Relaxed structures from a DFT study of interstitial C at the asymmetric 48.9° grain boundary (1 -4 0)/(-10 -2 7) (Σ51) in bcc Mo

They can include metastable forms and reference structures, such as a clean host or a free molecule. Learned potentials proposed many of the starting structures, and made any amorphous part.

The boundary with its guest (C2Mo255), relaxed in r2SCAN:
257
Lattice="9.4523 0 -0.0025 0 12.991 0.0039 -4.1395 -2.0587 33.0397" pbc="T T T"
Mo 0.788 4.009 0.196
Mo 3.94 4.011 0.184
Mo 7.089 4.012 0.189
Mo 2.361 12.038 0.573
Mo 5.512 12.036 0.575
Mo 8.662 12.037 0.569
Mo 0.788 7.071 0.946
Mo 3.941 7.072 0.953
Mo 7.09 7.065 0.971
Mo 2.363 2.101 1.331
Mo 5.512 2.099 1.341
Mo 8.66 2.095 1.354
Mo 0.783 10.13 1.703
Mo 3.934 10.127 1.718
Mo 7.083 10.122 1.734
Mo 2.366 5.162 2.081
Mo 5.515 5.157 2.11
Mo 8.665 5.158 2.097
Mo 0.782 0.183 2.499
Mo 3.938 0.184 2.493
Mo 7.09 0.187 2.496
Mo 2.37 8.223 2.863
Mo 5.515 8.211 2.885
Mo 8.664 8.217 2.858
Mo 3.944 3.244 3.235
Mo 7.086 3.244 3.245
Mo 0.789 3.235 3.252
Mo 2.357 11.282 3.643
Mo 5.508 11.272 3.648
Mo 8.655 11.284 3.616
Mo 0.79 6.324 3.98
Mo 3.957 6.302 4.009
Mo 7.081 6.311 4.061
Mo 2.343 1.338 4.389
Mo 5.514 1.329 4.388
Mo 8.659 1.318 4.429
Mo 0.792 9.392 4.708
Mo 3.931 9.369 4.761
Mo 7.062 9.351 4.786
Mo 2.382 4.406 5.056
Mo 8.652 4.438 5.081
Mo 5.522 4.425 5.177
Mo 0.787 12.441 5.576
Mo 3.947 12.406 5.566
Mo 7.071 12.447 5.57
Mo 2.424 7.439 5.869
Mo 8.643 7.451 5.911
Mo 5.547 7.411 5.992
Mo 3.989 2.436 6.216
Mo 7.113 2.517 6.26
Mo 0.644 2.504 6.382
Mo 8.589 10.486 6.539
Mo 5.389 10.469 6.697
Mo 2.33 10.63 6.774
Mo 0.817 5.592 6.95
Mo 3.981 5.586 7.11
C -0.773 3.978 7.241
Mo 2.496 0.588 7.409
Mo 7.217 5.44 7.433
Mo 5.53 0.612 7.544
Mo 0.89 8.597 7.548
Mo -0.71 0.342 7.654
Mo 3.933 8.556 7.74
Mo 2.442 3.563 7.834
Mo 7.058 8.545 7.904
Mo 5.348 3.533 8.153
Mo 6.797 11.523 8.444
Mo 7.886 2.613 8.736
Mo -0.402 7.186 9.062
Mo -0.393 10.389 9.105
Mo 0.296 4.572 9.231
Mo 1.012 1.957 9.397
Mo 1.552 12.296 9.409
Mo 2.57 6.96 9.454
Mo 2.145 9.693 9.627
Mo 4.173 12.037 9.729
Mo 3.723 1.659 9.768
Mo 3.213 4.413 9.974
Mo 5.289 6.665 9.95
Mo 4.856 9.356 10.016
Mo 6.3 1.223 10.421
Mo 5.856 3.984 10.543
Mo 7.393 8.95 10.762
Mo 6.892 11.609 10.881
Mo 7.798 6.164 10.956
Mo -0.533 0.839 11.159
Mo -1.049 3.508 11.165
Mo 0.537 8.503 11.425
Mo 0.074 11.22 11.442
Mo 1.041 5.869 11.555
Mo 1.604 3.163 11.728
Mo 2.164 0.5 11.795
Mo 2.712 10.829 11.912
Mo 3.205 8.123 11.988
Mo 3.699 5.532 12.177
Mo 4.235 2.772 12.325
Mo 4.744 0.143 12.37
Mo 5.263 10.432 12.537
Mo 5.785 7.773 12.621
Mo 6.309 5.107 12.855
Mo 6.84 2.383 12.981
Mo 7.373 -0.242 13.128
Mo -1.037 7.385 13.326
Mo -1.541 10.022 13.252
Mo -0.501 4.695 13.494
Mo 0.035 2.009 13.608
Mo 0.568 -0.645 13.744
Mo 1.101 9.648 13.848
Mo 1.597 6.997 13.96
Mo 2.127 4.323 14.102
Mo 2.659 1.641 14.228
Mo 3.189 11.96 14.34
Mo 3.702 9.285 14.456
Mo 4.22 6.628 14.593
Mo 4.744 3.95 14.731
Mo 5.268 1.266 14.868
Mo 5.795 11.587 14.976
Mo 6.315 8.908 15.098
Mo 6.85 6.242 15.233
Mo 7.378 3.555 15.386
Mo -1.543 0.884 15.518
Mo -1.019 11.193 15.633
Mo -0.493 8.519 15.763
Mo 0.027 5.854 15.88
Mo 0.555 3.179 16.029
Mo 1.087 0.504 16.148
Mo 1.603 10.818 16.265
Mo 2.129 8.144 16.389
Mo 2.652 5.471 16.52
Mo 3.175 2.799 16.65
Mo 3.701 0.124 16.774
Mo 4.217 10.438 16.892
Mo 4.749 7.764 17.011
Mo 5.276 5.088 17.159
Mo 5.797 2.423 17.276
Mo 6.323 -0.251 17.406
Mo 6.847 10.058 17.522
Mo -2.074 7.387 17.654
Mo -1.546 4.7 17.806
Mo -1.011 2.034 17.941
Mo -0.491 -0.644 18.064
Mo 0.036 9.676 18.171
Mo 0.559 6.992 18.308
Mo 1.084 4.315 18.446
Mo 1.602 1.657 18.583
Mo 2.115 -1.018 18.699
Mo 2.645 9.302 18.811
Mo 3.177 6.619 18.937
Mo 3.707 3.945 19.079
Mo 4.203 1.295 19.191
Mo 4.736 11.588 19.295
Mo 5.268 8.933 19.431
Mo 5.805 6.247 19.545
Mo 6.341 3.557 19.713
Mo 6.845 0.921 19.787
Mo -2.069 11.185 19.911
Mo -1.536 8.559 20.058
Mo -1.005 5.835 20.184
Mo -0.481 3.169 20.418
Mo 0.041 0.51 20.502
Mo 1.069 8.17 20.715
Mo 0.56 10.8 20.669
Mo 1.605 5.411 20.862
Mo 2.592 0.113 21.127
Mo 2.099 2.819 21.051
Mo 3.14 10.442 21.245
Mo 3.7 7.779 21.311
Mo 4.263 5.073 21.484
Mo 5.23 -0.277 21.597
Mo 4.767 2.44 21.614
Mo 6.353 7.434 21.874
Mo 5.837 10.104 21.88
Mo -2.494 4.778 22.084
Mo -1.588 -0.667 22.159
Mo -2.089 1.992 22.278
Mo -0.553 6.958 22.496
Mo -0.996 9.719 22.618
Mo 0.448 1.586 23.023
Mo 0.015 4.277 23.089
Mo 2.091 6.529 23.065
Mo 1.131 -1.094 23.31
Mo 1.581 9.284 23.271
Mo 3.159 1.249 23.412
Mo 3.752 -1.354 23.63
Mo 2.734 3.983 23.585
Mo 4.292 8.985 23.642
Mo 5.008 6.37 23.808
Mo 5.697 0.553 23.934
Mo 5.706 3.756 23.977
Mo -2.582 8.33 24.303
Mo -1.494 -0.581 24.595
Mo -0.044 7.409 24.886
Mo -1.754 2.398 25.135
Mo 2.862 7.379 25.205
Mo 1.371 2.386 25.3
Mo 6.014 10.6 25.385
Mo 4.414 2.345 25.491
Mo -0.226 10.33 25.495
Mo -1.913 5.503 25.606
Mo 2.808 10.354 25.631
C 6.086 6.955 25.8
Mo 1.323 5.357 25.929
Mo 4.487 5.351 26.09
Mo 2.974 0.313 26.265
Mo -0.085 0.474 26.343
Mo -3.285 0.457 26.5
Mo 4.659 8.438 26.657
Mo -1.809 8.425 26.779
Mo 1.315 8.507 26.823
Mo -0.243 3.531 27.048
Mo -3.339 3.491 27.129
Mo 2.88 3.503 27.17
Mo -1.767 -1.505 27.47
Mo 1.357 -1.464 27.474
Mo 4.517 -1.499 27.464
Mo -0.218 6.517 27.862
Mo -3.348 6.504 27.959
Mo 2.922 6.537 27.983
Mo -1.758 1.592 28.253
Mo 1.373 1.573 28.278
Mo 4.512 1.55 28.331
Mo -3.355 9.625 28.611
Mo -0.21 9.614 28.651
Mo 2.961 9.605 28.65
Mo -1.777 4.631 28.978
Mo 1.347 4.64 29.03
Mo 4.514 4.619 29.059
Mo -3.351 -0.341 29.423
Mo -0.204 -0.33 29.391
Mo 2.947 -0.34 29.396
Mo -1.783 7.698 29.794
Mo 1.36 7.698 29.804
Mo 4.515 7.707 29.787
Mo -3.36 2.725 30.181
Mo -0.211 2.732 30.155
Mo 2.934 2.719 30.176
Mo -1.786 10.755 30.544
Mo 1.366 10.758 30.547
Mo 4.522 10.759 30.541
Mo -3.361 5.785 30.942
Mo -0.211 5.786 30.929
Mo 2.938 5.78 30.959
Mo -1.779 0.82 31.305
Mo 1.37 0.815 31.321
Mo 4.521 0.812 31.336
Mo -3.356 8.847 31.685
Mo -0.208 8.843 31.698
Mo 2.941 8.841 31.708
Mo -1.786 3.877 32.068
Mo 1.363 3.871 32.086
Mo 4.516 3.871 32.093
Mo -3.358 -1.095 32.47
Mo -0.208 -1.093 32.464
Mo 2.943 -1.096 32.466
Mo 4.516 6.933 32.843
Mo -1.785 6.931 32.85
Mo 1.364 6.931 32.855
